Relaxed surfaces of Mg4Rh3Zn (I4/mmm)

Miller indices refer to the conventional cell with roughly a = 4.5 Å, c = 12.4 Å. A slab's termination, or an adsorbate's site, needn't be the most stable one. Unless it was free, the lattice is the bulk crystal's, which may come from another functional.

A (112) slab with Cl added as an adsorbate (1 Cl, 32 Mg, 24 Rh and 8 Zn atoms), relaxed in r2SCAN with the first 34 atoms held:
65
Lattice="6.8854 0 0 0 12.561 0 0 0 25.5185" pbc="T T F"
Mg 3.453 1.487 6.098
Mg 3.453 7.768 6.098
Zn 3.42 4.816 6.332
Zn 3.42 11.096 6.332
Rh 5.428 6.218 6.776
Rh 5.428 12.498 6.776
Rh 5.27 3.192 6.871
Rh 5.27 9.473 6.871
Mg 0.521 1.611 7.372
Mg 0.616 4.699 7.366
Mg 0.521 7.892 7.372
Mg 0.616 10.979 7.366
Rh 2.641 3.128 8.045
Rh 2.641 9.409 8.045
Mg 4.695 1.487 8.748
Mg 4.695 7.767 8.748
Mg 4.692 4.789 8.794
Mg 4.692 11.07 8.794
Rh 6.773 0 9.43
Rh 6.773 6.28 9.43
Rh 6.722 3.14 9.456
Rh 6.722 9.421 9.456
Mg 1.884 1.57 10.17
Mg 1.884 4.71 10.17
Mg 1.884 7.851 10.17
Mg 1.884 10.991 10.17
Rh 4.021 0 10.84
Zn 4.021 3.14 10.84
Rh 4.021 6.28 10.84
Zn 4.021 9.421 10.84
Mg 6.157 1.57 11.509
Mg 6.157 4.71 11.509
Mg 6.157 7.851 11.509
Mg 6.157 10.991 11.509
Rh 1.279 0.001 12.242
Rh 1.344 3.144 12.188
Rh 1.253 6.283 12.247
Rh 1.342 9.419 12.19
Mg 3.325 1.546 12.973
Mg 3.331 4.735 12.957
Mg 3.318 7.82 12.966
Mg 3.335 11.008 12.962
Rh 5.386 3.137 13.603
Rh 5.384 9.38 13.605
Zn 5.499 6.31 13.743
Zn 5.477 0.024 13.761
Mg 0.704 1.684 14.238
Mg 0.695 10.899 14.243
Mg 0.674 4.603 14.273
Mg 0.683 7.98 14.279
Rh 2.684 6.257 15.002
Rh 2.819 3.15 15.085
Rh 2.826 9.421 15.082
Rh 2.8 12.532 15.059
Mg 4.743 1.614 15.897
Mg 4.784 4.716 15.852
Mg 4.718 7.819 15.918
Mg 4.816 10.928 15.852
Rh 6.837 0.038 16.015
Rh 0.103 6.3 16.159
Zn 1.833 1.578 16.739
Zn 1.919 7.888 16.774
Mg 1.787 10.939 16.926
Mg 1.889 4.629 16.959
Cl 5.269 6.265 17.876

A (112) slab with Cl added as an adsorbate (1 Cl, 32 Mg, 24 Rh and 8 Zn atoms), relaxed in r2SCAN with the first 34 atoms held:
65
Lattice="6.8854 0 0 0 12.561 0 0 0 25.5185" pbc="T T F"
Mg 3.453 1.487 6.098
Mg 3.453 7.768 6.098
Zn 3.42 4.816 6.332
Zn 3.42 11.096 6.332
Rh 5.428 6.218 6.776
Rh 5.428 12.498 6.776
Rh 5.27 3.192 6.871
Rh 5.27 9.473 6.871
Mg 0.521 1.611 7.372
Mg 0.616 4.699 7.366
Mg 0.521 7.892 7.372
Mg 0.616 10.979 7.366
Rh 2.641 3.128 8.045
Rh 2.641 9.409 8.045
Mg 4.695 1.487 8.748
Mg 4.695 7.767 8.748
Mg 4.692 4.789 8.794
Mg 4.692 11.07 8.794
Rh 6.773 0 9.43
Rh 6.773 6.28 9.43
Rh 6.722 3.14 9.456
Rh 6.722 9.421 9.456
Mg 1.884 1.57 10.17
Mg 1.884 4.71 10.17
Mg 1.884 7.851 10.17
Mg 1.884 10.991 10.17
Rh 4.021 0 10.84
Zn 4.021 3.14 10.84
Rh 4.021 6.28 10.84
Zn 4.021 9.421 10.84
Mg 6.157 1.57 11.509
Mg 6.157 4.71 11.509
Mg 6.157 7.851 11.509
Mg 6.157 10.991 11.509
Rh 1.344 3.135 12.187
Rh 1.275 6.289 12.243
Rh 1.345 9.425 12.179
Rh 1.28 12.559 12.237
Mg 3.321 1.531 12.981
Mg 3.326 4.735 12.95
Mg 3.326 7.834 12.981
Mg 3.33 11 12.968
Rh 5.373 3.138 13.577
Rh 5.392 9.432 13.612
Zn 5.48 6.296 13.749
Zn 5.468 12.515 13.785
Mg 0.68 1.679 14.247
Mg 0.689 4.615 14.238
Mg 0.698 7.981 14.245
Mg 0.707 10.904 14.248
Rh 2.813 3.157 15.075
Rh 2.783 6.238 15.05
Rh 2.8 9.425 15.108
Rh 2.773 12.506 15.08
Mg 4.728 1.595 15.848
Mg 4.804 4.666 15.86
Mg 4.724 7.864 15.893
Rh 6.832 6.313 16.005
Mg 4.757 10.912 15.978
Rh 6.8 0.013 16.061
Zn 1.833 1.582 16.708
Zn 1.838 7.833 16.743
Mg 1.769 4.655 16.931
Mg 1.708 10.844 16.987
Cl 6.346 11.075 18.062

A (112) slab with Cl added as an adsorbate (1 Cl, 32 Mg, 24 Rh and 8 Zn atoms), relaxed in r2SCAN with the first 34 atoms held:
65
Lattice="6.8854 0 0 0 12.561 0 0 0 25.5185" pbc="T T F"
Mg 1.778 4.664 6.071
Mg 1.778 10.944 6.071
Zn 1.826 1.571 6.257
Zn 1.826 7.851 6.257
Rh 6.821 0.038 6.985
Rh 6.821 6.319 6.985
Mg 4.722 1.6 7.115
Mg 4.722 7.88 7.115
Mg 4.792 4.662 7.16
Mg 4.792 10.943 7.16
Rh 2.796 3.143 7.915
Rh 2.796 9.424 7.915
Rh 2.781 6.253 7.957
Rh 2.781 12.533 7.957
Mg 0.695 1.678 8.758
Mg 0.682 4.626 8.753
Mg 0.695 7.959 8.758
Mg 0.682 10.906 8.753
Zn 5.462 0.024 9.262
Zn 5.462 6.305 9.262
Rh 5.388 3.122 9.42
Rh 5.388 9.402 9.42
Mg 3.317 1.57 10.053
Mg 3.317 4.71 10.053
Mg 3.317 7.851 10.053
Mg 3.317 10.991 10.053
Rh 1.269 0 10.768
Rh 1.32 3.14 10.794
Rh 1.269 6.28 10.768
Rh 1.32 9.421 10.794
Mg 6.157 1.57 11.509
Mg 6.157 4.71 11.509
Mg 6.157 7.851 11.509
Mg 6.157 10.991 11.509
Rh 4.035 0.031 12.047
Rh 4.035 6.306 12.051
Zn 3.971 3.113 12.155
Zn 3.961 9.367 12.173
Mg 1.886 1.507 12.899
Mg 1.883 4.77 12.884
Mg 1.871 7.776 12.924
Mg 1.888 11.048 12.867
Rh 6.734 0.007 13.578
Rh 6.75 3.143 13.579
Rh 6.722 6.296 13.613
Rh 6.754 9.412 13.609
Mg 4.684 11.09 14.14
Mg 4.696 1.504 14.24
Mg 4.665 4.782 14.169
Mg 4.673 7.762 14.275
Rh 2.635 3.126 14.944
Rh 2.673 9.457 14.877
Mg 0.618 4.697 15.632
Mg 0.619 10.995 15.62
Mg 0.512 1.605 15.656
Mg 0.502 7.916 15.775
Rh 5.305 3.211 16.122
Rh 5.215 9.549 16.101
Rh 5.376 6.171 16.196
Rh 5.416 12.482 16.196
Zn 3.365 11.152 16.617
Zn 3.427 4.748 16.675
Mg 3.488 1.52 16.902
Mg 3.464 7.824 17.006
Cl 1.38 7.349 18.033

A (112) slab with Cl added as an adsorbate (1 Cl, 32 Mg, 24 Rh and 8 Zn atoms), relaxed in r2SCAN with the first 34 atoms held:
65
Lattice="6.8854 0 0 0 12.561 0 0 0 25.5185" pbc="T T F"
Mg 3.453 1.487 6.098
Mg 3.453 7.768 6.098
Zn 3.42 4.816 6.332
Zn 3.42 11.096 6.332
Rh 5.428 6.218 6.776
Rh 5.428 12.498 6.776
Rh 5.27 3.192 6.871
Rh 5.27 9.473 6.871
Mg 0.521 1.611 7.372
Mg 0.616 4.699 7.366
Mg 0.521 7.892 7.372
Mg 0.616 10.979 7.366
Rh 2.641 3.128 8.045
Rh 2.641 9.409 8.045
Mg 4.695 1.487 8.748
Mg 4.695 7.767 8.748
Mg 4.692 4.789 8.794
Mg 4.692 11.07 8.794
Rh 6.773 0 9.43
Rh 6.773 6.28 9.43
Rh 6.722 3.14 9.456
Rh 6.722 9.421 9.456
Mg 1.884 1.57 10.17
Mg 1.884 4.71 10.17
Mg 1.884 7.851 10.17
Mg 1.884 10.991 10.17
Rh 4.021 0 10.84
Zn 4.021 3.14 10.84
Rh 4.021 6.28 10.84
Zn 4.021 9.421 10.84
Mg 6.157 1.57 11.509
Mg 6.157 4.71 11.509
Mg 6.157 7.851 11.509
Mg 6.157 10.991 11.509
Rh 1.353 3.155 12.192
Rh 1.289 6.289 12.227
Rh 1.336 9.415 12.177
Rh 1.275 12.559 12.248
Mg 3.307 7.825 12.935
Mg 3.32 1.537 12.974
Mg 3.362 4.737 12.968
Mg 3.349 11.01 12.955
Rh 5.397 3.085 13.587
Rh 5.379 9.325 13.641
Zn 5.507 0.056 13.745
Zn 5.415 6.473 13.889
Mg 0.717 1.706 14.247
Mg 0.682 4.669 14.238
Mg 0.693 10.878 14.237
Mg 0.752 7.965 14.29
Rh 2.852 6.269 15.042
Rh 2.858 9.407 15.04
Rh 2.821 3.149 15.085
Rh 2.785 12.514 15.063
Mg 4.841 4.637 15.838
Mg 4.823 10.948 15.829
Mg 4.729 1.578 15.901
Rh 6.853 0.032 16.001
Rh 6.847 6.337 16.046
Mg 4.681 7.854 16.306
Zn 1.839 1.581 16.74
Zn 1.899 7.833 16.824
Mg 1.804 4.673 16.912
Mg 1.8 10.905 16.909
Cl 3.676 8.044 18.547

A (112) slab with OH added as an adsorbate (1 H, 32 Mg, 1 O, 24 Rh and 8 Zn atoms), relaxed in r2SCAN with the first 34 atoms held:
66
Lattice="6.8854 0 0 0 12.561 0 0 0 25.5185" pbc="T T F"
Mg 1.778 4.664 6.071
Mg 1.778 10.944 6.071
Zn 1.826 1.571 6.257
Zn 1.826 7.851 6.257
Rh 6.821 0.038 6.985
Rh 6.821 6.319 6.985
Mg 4.722 1.6 7.115
Mg 4.722 7.88 7.115
Mg 4.792 4.662 7.16
Mg 4.792 10.943 7.16
Rh 2.796 3.143 7.915
Rh 2.796 9.424 7.915
Rh 2.781 6.253 7.957
Rh 2.781 12.533 7.957
Mg 0.695 1.678 8.758
Mg 0.682 4.626 8.753
Mg 0.695 7.959 8.758
Mg 0.682 10.906 8.753
Zn 5.462 0.024 9.262
Zn 5.462 6.305 9.262
Rh 5.388 3.122 9.42
Rh 5.388 9.402 9.42
Mg 3.317 1.57 10.053
Mg 3.317 4.71 10.053
Mg 3.317 7.851 10.053
Mg 3.317 10.991 10.053
Rh 1.269 0 10.768
Rh 1.32 3.14 10.794
Rh 1.269 6.28 10.768
Rh 1.32 9.421 10.794
Mg 6.157 1.57 11.509
Mg 6.157 4.71 11.509
Mg 6.157 7.851 11.509
Mg 6.157 10.991 11.509
Rh 4.028 0.008 12.046
Rh 4.035 6.296 12.061
Zn 3.961 3.121 12.163
Zn 3.965 9.402 12.154
Mg 1.869 1.506 12.91
Mg 1.882 4.768 12.887
Mg 1.885 7.788 12.897
Mg 1.89 11.053 12.886
Rh 6.729 3.138 13.579
Rh 6.735 6.277 13.589
Rh 6.794 9.452 13.628
Rh 6.714 12.551 13.572
Mg 4.671 1.479 14.214
Mg 4.691 4.782 14.185
Mg 4.71 7.789 14.234
Mg 4.657 11.064 14.19
Rh 2.643 3.164 14.906
Rh 2.644 9.418 14.957
Mg 0.459 1.615 15.66
Mg 0.548 4.647 15.656
Mg 0.578 7.852 15.669
Mg 0.743 11.156 15.748
Rh 5.131 3.123 16.14
Rh 5.433 9.493 16.083
Rh 5.423 6.219 16.2
Rh 5.326 12.489 16.195
Zn 3.387 4.866 16.644
Mg 3.234 1.301 16.793
Zn 3.552 10.887 16.787
Mg 3.563 7.855 16.919
O 1.438 0.344 16.971
H 0.999 0.277 17.829

A (112) slab with OH added as an adsorbate (1 H, 32 Mg, 1 O, 24 Rh and 8 Zn atoms), relaxed in r2SCAN with the first 34 atoms held:
66
Lattice="6.8854 0 0 0 12.561 0 0 0 25.5185" pbc="T T F"
Mg 3.453 1.487 6.098
Mg 3.453 7.768 6.098
Zn 3.42 4.816 6.332
Zn 3.42 11.096 6.332
Rh 5.428 6.218 6.776
Rh 5.428 12.498 6.776
Rh 5.27 3.192 6.871
Rh 5.27 9.473 6.871
Mg 0.521 1.611 7.372
Mg 0.616 4.699 7.366
Mg 0.521 7.892 7.372
Mg 0.616 10.979 7.366
Rh 2.641 3.128 8.045
Rh 2.641 9.409 8.045
Mg 4.695 1.487 8.748
Mg 4.695 7.767 8.748
Mg 4.692 4.789 8.794
Mg 4.692 11.07 8.794
Rh 6.773 0 9.43
Rh 6.773 6.28 9.43
Rh 6.722 3.14 9.456
Rh 6.722 9.421 9.456
Mg 1.884 1.57 10.17
Mg 1.884 4.71 10.17
Mg 1.884 7.851 10.17
Mg 1.884 10.991 10.17
Rh 4.021 0 10.84
Zn 4.021 3.14 10.84
Rh 4.021 6.28 10.84
Zn 4.021 9.421 10.84
Mg 6.157 1.57 11.509
Mg 6.157 4.71 11.509
Mg 6.157 7.851 11.509
Mg 6.157 10.991 11.509
Rh 1.296 0.009 12.208
Rh 1.36 3.141 12.189
Rh 1.302 6.289 12.24
Rh 1.345 9.414 12.161
Mg 3.326 1.511 13.011
Mg 3.356 4.729 12.953
Mg 3.338 7.86 12.997
Mg 3.328 10.996 12.979
Rh 5.388 3.115 13.588
Rh 5.397 9.436 13.624
Zn 5.448 6.36 13.836
Zn 5.432 12.497 13.811
Mg 0.682 1.681 14.219
Mg 0.715 4.644 14.241
Mg 0.732 7.953 14.241
Mg 0.701 10.933 14.152
Rh 2.828 3.145 15.083
Rh 2.934 6.244 15.054
Rh 2.713 9.438 15.129
Rh 2.705 12.458 15.109
Mg 4.685 1.535 15.903
Mg 4.875 4.61 15.873
Rh 6.828 0.019 15.97
Rh 6.864 6.314 16.031
Mg 4.85 8.056 16.049
Mg 4.686 10.945 16.089
Zn 1.785 1.597 16.719
Zn 1.964 7.711 16.758
Mg 1.819 4.662 16.914
Mg 0.734 10.215 16.871
O 5.681 9.559 17.298
H 5.403 9.495 18.219

A (211) slab (40 Mg, 30 Rh and 10 Zn atoms), relaxed in r2SCAN:
80
Lattice="9.3195 0 0 -3.8252 13.2288 0 0 0 24.1425" pbc="T T F"
Zn 2.509 8.804 6.897
Zn 4.817 6.5 7.409
Zn 2.979 13.116 7.432
Mg 6.662 4.342 7.578
Mg 4.78 10.94 7.57
Rh 2.369 6.47 7.853
Rh 0.509 12.951 7.898
Mg 8.688 1.886 8.049
Mg 6.797 8.474 8.091
Rh 2.249 10.857 8.348
Rh 4.146 4.274 8.458
Mg -0.273 6.39 8.487
Mg -2.198 12.94 8.468
Rh 6.142 1.997 8.588
Rh 4.278 8.62 8.621
Mg 1.544 4.063 8.721
Mg -0.35 10.618 8.765
Mg 3.619 1.793 9.308
Rh -0.931 4.006 9.525
Mg 1.699 8.416 9.462
Rh -2.838 10.594 9.547
Mg 3.799 6.348 9.979
Mg 1.906 12.964 9.978
Rh 1.082 1.816 10.123
Rh -0.865 8.428 10.216
Mg 5.849 4.004 10.378
Mg 3.937 10.614 10.39
Rh 1.214 6.076 10.621
Rh -0.677 12.696 10.597
Mg 7.726 1.72 10.773
Mg 5.821 8.338 10.838
Zn 3.17 3.922 11.003
Zn 1.271 10.576 11.074
Mg -3.325 12.631 11.235
Mg -1.424 6.023 11.25
Rh 5.154 1.697 11.573
Rh 3.26 8.312 11.615
Mg 0.517 3.875 11.797
Mg -1.388 10.517 11.841
Rh 5.291 6.002 12.071
Rh 3.378 12.617 12.071
Mg 2.65 1.488 12.302
Mg 0.745 8.129 12.345
Rh 7.321 3.693 12.527
Rh 5.428 10.308 12.569
Mg 2.686 5.982 12.892
Mg 0.762 12.603 12.908
Zn -0.01 1.429 13.069
Zn -1.908 8.083 13.14
Mg 4.76 3.667 13.304
Mg 2.855 10.285 13.369
Rh 0.047 5.928 13.522
Rh -1.886 12.538 13.546
Mg 6.644 1.391 13.753
Mg 4.732 8.001 13.764
Rh 2.127 3.577 13.926
Rh 0.18 10.189 14.019
Mg 6.782 5.657 14.163
Mg 4.85 12.27 14.165
Rh 4.1 1.411 14.596
Rh 2.193 7.999 14.617
Mg -0.437 3.589 14.68
Mg -2.357 10.212 14.835
Mg 1.612 1.387 15.378
Mg -0.282 7.942 15.421
Rh 6.303 3.385 15.521
Rh 4.44 10.008 15.554
Mg 1.534 5.615 15.656
Rh 6.435 7.731 15.685
Mg -0.365 12.293 15.674
Rh 8.333 1.147 15.795
Mg 3.785 3.531 16.052
Mg 1.893 10.119 16.093
Rh -3.073 12.283 16.245
Rh -1.108 5.535 16.289
Mg 5.801 1.065 16.572
Mg 3.92 7.662 16.564
Zn 5.764 5.505 16.734
Zn 3.777 12.118 16.711
Zn 8.073 3.201 17.246

A (211) slab with Cl added as an adsorbate (1 Cl, 40 Mg, 30 Rh and 10 Zn atoms), relaxed in r2SCAN with the first 41 atoms held:
81
Lattice="9.3195 0 0 -3.8252 13.2288 0 0 0 24.1425" pbc="T T F"
Zn 2.509 8.804 5.647
Zn 4.817 6.5 6.159
Zn 2.979 13.116 6.182
Mg 6.662 4.342 6.328
Mg 4.78 10.94 6.32
Rh 2.369 6.47 6.603
Rh 0.509 12.951 6.648
Mg 8.688 1.886 6.799
Mg 6.797 8.474 6.841
Rh 2.249 10.857 7.098
Rh 4.146 4.274 7.208
Mg -0.273 6.39 7.237
Mg -2.198 12.94 7.218
Rh 6.142 1.997 7.338
Rh 4.278 8.62 7.371
Mg 1.544 4.063 7.471
Mg -0.35 10.618 7.515
Mg 3.619 1.793 8.058
Mg 1.699 8.416 8.212
Rh -0.931 4.006 8.275
Rh -2.838 10.594 8.297
Mg 3.799 6.348 8.729
Mg 1.906 12.964 8.728
Rh 1.082 1.816 8.873
Rh -0.865 8.428 8.966
Mg 5.849 4.004 9.128
Mg 3.937 10.614 9.14
Rh -0.677 12.696 9.347
Rh 1.214 6.076 9.371
Mg 7.726 1.72 9.523
Mg 5.821 8.338 9.588
Zn 3.17 3.922 9.753
Zn 1.271 10.576 9.824
Mg -1.424 6.023 10
Mg -3.325 12.631 9.985
Rh 5.154 1.697 10.323
Rh 3.26 8.312 10.365
Mg 0.517 3.875 10.547
Mg -1.388 10.517 10.591
Rh 5.291 6.002 10.821
Rh 3.378 12.617 10.821
Mg 2.644 1.489 11.039
Mg 0.746 8.125 11.094
Rh 7.321 3.689 11.274
Rh 5.424 10.308 11.31
Mg 2.683 5.992 11.647
Mg 0.763 12.601 11.662
Zn -0.009 1.422 11.814
Zn -1.911 8.065 11.885
Mg 4.762 3.678 12.049
Mg 2.85 10.293 12.132
Rh 0.038 5.929 12.275
Rh -1.877 12.537 12.292
Mg 6.647 1.379 12.506
Mg 4.727 7.993 12.506
Rh 2.128 3.589 12.67
Rh 0.195 10.186 12.751
Mg 6.776 5.635 12.914
Mg 4.853 12.26 12.916
Rh 4.113 1.43 13.305
Mg -0.441 3.583 13.426
Rh 2.187 8.028 13.39
Mg -2.346 10.205 13.566
Mg 1.632 1.403 14.104
Mg -0.285 7.953 14.17
Rh 6.292 3.342 14.288
Rh 4.439 9.988 14.292
Mg 1.535 5.622 14.401
Rh 6.434 7.72 14.416
Mg -0.355 12.3 14.439
Rh 8.329 1.129 14.549
Mg 3.777 3.506 14.805
Mg 1.88 10.16 14.913
Rh -1.11 5.53 15.032
Rh -3.001 12.308 14.953
Mg 3.922 7.671 15.327
Mg 5.774 0.995 15.352
Zn 5.754 5.489 15.463
Zn 3.933 12.081 15.507
Zn 8.081 3.188 15.988
Cl 0.997 12.037 16.527

A (211) slab with Cl added as an adsorbate (1 Cl, 40 Mg, 30 Rh and 10 Zn atoms), relaxed in r2SCAN with the first 41 atoms held:
81
Lattice="9.3195 0 0 -3.8252 13.2288 0 0 0 24.1425" pbc="T T F"
Zn 2.509 8.804 5.647
Zn 4.817 6.5 6.159
Zn 2.979 13.116 6.182
Mg 6.662 4.342 6.328
Mg 4.78 10.94 6.32
Rh 2.369 6.47 6.603
Rh 0.509 12.951 6.648
Mg 8.688 1.886 6.799
Mg 6.797 8.474 6.841
Rh 2.249 10.857 7.098
Rh 4.146 4.274 7.208
Mg -0.273 6.39 7.237
Mg -2.198 12.94 7.218
Rh 6.142 1.997 7.338
Rh 4.278 8.62 7.371
Mg 1.544 4.063 7.471
Mg -0.35 10.618 7.515
Mg 3.619 1.793 8.058
Mg 1.699 8.416 8.212
Rh -0.931 4.006 8.275
Rh -2.838 10.594 8.297
Mg 3.799 6.348 8.729
Mg 1.906 12.964 8.728
Rh 1.082 1.816 8.873
Rh -0.865 8.428 8.966
Mg 5.849 4.004 9.128
Mg 3.937 10.614 9.14
Rh -0.677 12.696 9.347
Rh 1.214 6.076 9.371
Mg 7.726 1.72 9.523
Mg 5.821 8.338 9.588
Zn 3.17 3.922 9.753
Zn 1.271 10.576 9.824
Mg -1.424 6.023 10
Mg -3.325 12.631 9.985
Rh 5.154 1.697 10.323
Rh 3.26 8.312 10.365
Mg 0.517 3.875 10.547
Mg -1.388 10.517 10.591
Rh 5.291 6.002 10.821
Rh 3.378 12.617 10.821
Mg 2.648 1.485 11.048
Mg 0.744 8.117 11.082
Rh 7.32 3.696 11.276
Rh 5.444 10.306 11.332
Mg 2.692 5.98 11.64
Mg 0.773 12.603 11.667
Zn -0.016 1.435 11.811
Zn -1.909 8.135 11.901
Mg 4.76 3.675 12.047
Mg 2.863 10.291 12.11
Rh 0.054 5.92 12.265
Rh -1.863 12.527 12.307
Mg 6.645 1.391 12.498
Mg 4.734 7.994 12.503
Rh 2.133 3.576 12.669
Rh 0.189 10.173 12.713
Mg 6.792 5.676 12.895
Mg 4.885 12.274 12.912
Rh 4.105 1.414 13.337
Mg -0.433 3.593 13.421
Rh 2.196 7.997 13.354
Mg -2.338 10.245 13.676
Mg 1.61 1.375 14.096
Mg -0.278 7.936 14.141
Rh 6.298 3.413 14.254
Rh 4.413 9.99 14.278
Mg 1.536 5.612 14.399
Rh 6.436 7.727 14.42
Rh 8.324 1.155 14.525
Mg -0.315 12.294 14.45
Mg 3.773 3.513 14.802
Mg 1.865 10.089 14.836
Rh -1.118 5.543 15.029
Rh -3.1 12.351 15.097
Mg 5.799 1.102 15.318
Mg 3.912 7.651 15.304
Zn 3.726 12.123 15.374
Zn 5.747 5.511 15.475
Zn 8.069 3.211 15.981
Cl -1.361 11.258 16.387

A (211) slab with OH added as an adsorbate (1 H, 40 Mg, 1 O, 30 Rh and 10 Zn atoms), relaxed in r2SCAN with the first 41 atoms held:
82
Lattice="9.3195 0 0 -3.8252 13.2288 0 0 0 24.1425" pbc="T T F"
Zn 2.509 8.804 5.647
Zn 4.817 6.5 6.159
Zn 2.979 13.116 6.182
Mg 6.662 4.342 6.328
Mg 4.78 10.94 6.32
Rh 2.369 6.47 6.603
Rh 0.509 12.951 6.648
Mg 8.688 1.886 6.799
Mg 6.797 8.474 6.841
Rh 2.249 10.857 7.098
Rh 4.146 4.274 7.208
Mg -0.273 6.39 7.237
Mg -2.198 12.94 7.218
Rh 6.142 1.997 7.338
Rh 4.278 8.62 7.371
Mg 1.544 4.063 7.471
Mg -0.35 10.618 7.515
Mg 3.619 1.793 8.058
Mg 1.699 8.416 8.212
Rh -0.931 4.006 8.275
Rh -2.838 10.594 8.297
Mg 3.799 6.348 8.729
Mg 1.906 12.964 8.728
Rh 1.082 1.816 8.873
Rh -0.865 8.428 8.966
Mg 5.849 4.004 9.128
Mg 3.937 10.614 9.14
Rh -0.677 12.696 9.347
Rh 1.214 6.076 9.371
Mg 7.726 1.72 9.523
Mg 5.821 8.338 9.588
Zn 3.17 3.922 9.753
Zn 1.271 10.576 9.824
Mg -1.424 6.023 10
Mg -3.325 12.631 9.985
Rh 5.154 1.697 10.323
Rh 3.26 8.312 10.365
Mg 0.517 3.875 10.547
Mg -1.388 10.517 10.591
Rh 5.291 6.002 10.821
Rh 3.378 12.617 10.821
Mg 2.655 1.476 11.046
Mg 0.733 8.131 11.08
Rh 7.317 3.702 11.274
Rh 5.431 10.304 11.315
Mg 2.683 5.98 11.635
Mg 0.758 12.618 11.671
Zn 0.002 1.393 11.831
Zn -1.911 8.08 11.889
Mg 4.769 3.68 12.057
Mg 2.856 10.292 12.118
Rh 0.047 5.926 12.266
Rh -1.902 12.545 12.304
Mg 6.647 1.391 12.503
Mg 4.733 7.992 12.502
Rh 2.151 3.559 12.625
Rh 0.171 10.195 12.773
Mg 6.774 5.658 12.935
Mg 4.839 12.228 12.924
Rh 2.189 8.019 13.306
Rh 4.1 1.479 13.383
Mg -0.416 3.565 13.394
Mg -2.369 10.21 13.594
Mg 1.632 1.428 14.161
Mg -0.283 7.936 14.152
Rh 6.315 3.389 14.274
Rh 4.427 9.899 14.341
Mg 1.559 5.595 14.392
Mg -0.347 12.316 14.414
Rh 8.348 1.125 14.54
Rh 6.401 7.72 14.453
Mg 3.79 3.709 14.848
Mg 1.886 10.064 14.859
Rh -0.993 5.519 14.994
Rh -3.058 12.305 14.98
Mg 5.814 1.089 15.341
Mg 3.847 7.361 15.261
Zn 3.783 12.068 15.431
Zn 5.996 5.489 15.605
O 3.027 5.426 15.795
Zn 8.113 3.201 15.964
H 2.719 5.324 16.705
